Relaxed crystal structures

Cd2InSbO6 (R3), relaxed in r2SCAN:
{"group": "R3", "cell": {"a": 5.51, "c": 14.852}, "sites": [["Cd", "3a", 0, 0, 0.36], ["Cd", "3a", 0, 0, 0.628], ["In", "3a", 0, 0, 0.1464], ["Sb", "3a", 0, 0, 0.8418], ["O", "9b", 0.334, 0.0477, 0.2427], ["O", "9b", 0.7102, 0.9909, 0.7557]]}

Ba4PdIn2O8 (I4/mmm), relaxed in r2SCAN:
{"group": "I4/mmm", "cell": {"a": 4.171, "c": 29.218}, "sites": [["Pd", "2a", 0, 0, 0], ["In", "4e", 0, 0, 0.1399], ["Ba", "4e", 0, 0, 0.4354], ["Ba", "4e", 0, 0, 0.2995], ["O", "4c", 0, 0.5, 0], ["O", "8g", 0, 0.5, 0.1263], ["O", "4e", 0, 0, 0.2114]]}
